Relaxed structures: Pm-3m TiTc(110) on Fm-3m CaS(100)

6 cells of TiTc(110) on 5 of CaS(100), with [001] along [01-3]; the film is strained by +2.9% and −3.0% in the plane and −0.3% along its normal. The learned potential PET-MAD placed the film on the substrate, for up to three pairs of terminations. DFT then relaxed up to 6 Å on each side of the interface, with the rest of the substrate held and the rest of the film rigid, and the same atoms of each slab alone.

The interface (35 Ca, 35 S, 36 Tc and 36 Ti atoms), relaxed in r2SCAN+rVV10:
142
Lattice="4.0193 8.0386 0 -8.0386 4.0193 0 0 0 44.8" pbc="T T F"
S -2.006 2.008 7.191
S -6.026 6.027 7.191
S -2.006 6.027 7.191
S 2.013 6.027 7.191
S -2.006 10.046 7.191
Ca -4.016 4.017 7.272
Ca 0.003 4.017 7.272
Ca -4.016 8.036 7.272
Ca 0.003 8.036 7.272
Ca -4.016 12.055 7.272
Ca -2.007 2.009 10.031
Ca -6.027 6.028 10.031
Ca -2.007 6.028 10.031
Ca 2.012 6.028 10.031
Ca -2.007 10.047 10.031
S 0 -0.001 10.065
S -4.019 4.019 10.065
S 0 4.019 10.065
S -4.019 8.038 10.065
S 0 8.038 10.065
Ca 0 0 12.888
S -2.01 2.01 12.888
Ca -4.019 4.019 12.888
Ca 0 4.019 12.888
S -6.029 6.029 12.888
S -2.01 6.029 12.888
S 2.01 6.029 12.888
Ca -4.019 8.039 12.888
Ca 0 8.039 12.888
S -2.01 10.048 12.888
S 0 0 15.73
Ca -2.01 2.01 15.73
S -4.019 4.019 15.73
S 0 4.019 15.73
Ca -6.029 6.029 15.73
Ca -2.01 6.029 15.73
Ca 2.01 6.029 15.73
S -4.019 8.039 15.73
S 0 8.039 15.73
Ca -2.01 10.048 15.73
Ca 0 0 18.572
S -2.01 2.01 18.572
Ca -4.019 4.019 18.572
Ca 0 4.019 18.572
S -6.029 6.029 18.572
S -2.01 6.029 18.572
S 2.01 6.029 18.572
Ca -4.019 8.039 18.572
Ca 0 8.039 18.572
S -2.01 10.048 18.572
Ca -2.001 2.015 21.399
S -4.008 3.982 21.407
S -0.022 4.011 21.419
Ca -6.023 6.032 21.386
Ca 2.002 6.021 21.408
S -3.989 8.048 21.407
S 4.007 8.042 21.357
S -0.017 8.067 21.397
Ca -2.023 10.061 21.401
Ca -2.015 6.01 21.463
Ca -0.023 0.032 24.126
S -6.024 5.978 24.106
Ca -0.045 8.029 24.139
Ca -4.025 4.079 24.22
S 2.014 6.098 24.168
Ca -4.063 8.042 24.216
Ca 0.087 4.004 24.286
S -2.019 5.995 24.414
S -2.022 1.985 24.721
S -2.015 10.079 24.652
Tc 1.993 6.417 26.622
Ti -6.072 5.59 26.708
Tc -3.314 5.945 26.822
Tc -1.937 8.607 26.782
Tc -0.609 1.157 26.86
Tc -4.788 3.045 26.883
Ti -0.761 6.236 26.895
Ti -3.384 10.876 26.921
Ti -2.028 3.525 26.955
Ti 0.858 8.807 26.992
Tc 0.692 3.916 27.076
Ti -4.694 8.184 27.166
Tc -2.68 2.183 28.993
Ti 0.016 2.494 29.046
Tc -6.691 4.171 28.971
Ti -4.053 4.522 28.997
Tc -1.378 4.863 29.031
Tc 0.026 7.517 28.997
Ti 2.72 7.848 29.045
Tc -4.011 9.541 29.047
Ti -1.325 9.847 29.01
Ti 1.315 5.199 29.089
Tc -5.346 6.821 29.059
Ti -2.66 7.17 29.067
Tc -0.671 1.159 31.183
Tc -4.681 3.168 31.186
Ti -2.023 3.506 31.207
Tc 0.663 3.832 31.206
Ti -6.029 5.498 31.204
Tc -3.355 5.841 31.196
Ti -0.675 6.193 31.21
Tc 2.022 6.519 31.202
Ti -4.684 8.19 31.233
Tc -1.996 8.524 31.197
Ti 0.682 8.855 31.212
Ti -3.327 10.869 31.211
Tc -2.676 2.158 33.36
Ti 0.001 2.492 33.353
Tc -6.696 4.167 33.36
Ti -4.019 4.502 33.353
Tc -1.337 4.837 33.36
Ti 1.34 5.172 33.353
Tc -5.356 6.847 33.36
Ti -2.679 7.181 33.353
Tc 0.003 7.517 33.36
Ti 2.68 7.851 33.353
Tc -4.016 9.526 33.36
Ti -1.339 9.861 33.353
Tc -0.668 1.154 35.527
Tc -4.688 3.164 35.527
Ti -2.009 3.5 35.504
Tc 0.671 3.834 35.527
Ti -6.028 5.509 35.504
Tc -3.348 5.843 35.527
Ti -0.669 6.179 35.504
Tc 2.011 6.513 35.527
Ti -4.689 8.189 35.504
Tc -2.008 8.523 35.527
Ti 0.67 8.859 35.504
Ti -3.349 10.868 35.504
Ti 0.001 2.49 37.588
Ti -4.019 4.5 37.588
Ti 1.341 5.17 37.588
Ti -2.679 7.179 37.588
Ti 2.68 7.849 37.588
Ti -1.339 9.859 37.588
Tc -2.678 2.156 37.654
Tc -6.697 4.165 37.654
Tc -1.338 4.835 37.654
Tc -5.358 6.845 37.654
Tc 0.002 7.515 37.654
Tc -4.018 9.524 37.654

The strained slab of Pm-3m TiTc(110) alone (36 Tc and 36 Ti atoms), relaxed in r2SCAN+rVV10:
72
Lattice="4.0193 8.0386 0 -8.0386 4.0193 0 0 0 24" pbc="T T F"
Tc -0.621 0.904 6.601
Tc -4.64 2.914 6.601
Tc 0.719 3.584 6.601
Tc -3.3 5.594 6.601
Tc 2.059 6.264 6.601
Tc -1.96 8.273 6.601
Ti -1.96 3.249 6.676
Ti -5.979 5.258 6.676
Ti -0.62 5.928 6.676
Ti -4.64 7.938 6.676
Ti 0.719 8.608 6.676
Ti -3.3 10.617 6.676
Tc -2.63 1.909 8.738
Tc -6.649 3.919 8.738
Tc -1.29 4.589 8.738
Tc -5.31 6.598 8.738
Tc 0.049 7.268 8.738
Tc -3.97 9.278 8.738
Ti 0.049 2.244 8.758
Ti -3.97 4.254 8.758
Ti 1.389 4.924 8.758
Ti -2.63 6.934 8.758
Ti 2.729 7.603 8.758
Ti -1.29 9.613 8.758
Tc -0.621 0.904 10.914
Tc -4.64 2.914 10.914
Ti -1.96 3.249 10.939
Tc 0.719 3.584 10.914
Ti -5.979 5.259 10.939
Tc -3.3 5.594 10.914
Ti -0.62 5.929 10.939
Tc 2.059 6.264 10.914
Ti -4.64 7.938 10.939
Tc -1.96 8.273 10.914
Ti 0.719 8.608 10.939
Ti -3.3 10.618 10.939
Tc -2.629 1.91 13.084
Ti 0.048 2.244 13.077
Tc -6.648 3.919 13.084
Ti -3.971 4.254 13.077
Tc -1.289 4.589 13.084
Ti 1.388 4.924 13.077
Tc -5.308 6.599 13.084
Ti -2.631 6.933 13.077
Tc 0.05 7.269 13.084
Ti 2.728 7.603 13.077
Tc -3.969 9.278 13.084
Ti -1.292 9.613 13.077
Ti -1.962 3.252 15.228
Ti -5.981 5.261 15.228
Ti -0.622 5.931 15.228
Ti -4.641 7.941 15.228
Ti 0.718 8.611 15.228
Ti -3.301 10.62 15.228
Tc -0.621 0.906 15.251
Tc -4.64 2.916 15.251
Tc 0.719 3.586 15.251
Tc -3.3 5.595 15.251
Tc 2.059 6.265 15.251
Tc -1.961 8.275 15.251
Ti 0.048 2.242 17.312
Ti -3.971 4.252 17.312
Ti 1.388 4.922 17.312
Ti -2.631 6.932 17.312
Ti 2.728 7.601 17.312
Ti -1.292 9.611 17.312
Tc -2.631 1.908 17.378
Tc -6.65 3.918 17.378
Tc -1.291 4.587 17.378
Tc -5.31 6.597 17.378
Tc 0.049 7.267 17.378
Tc -3.97 9.277 17.378
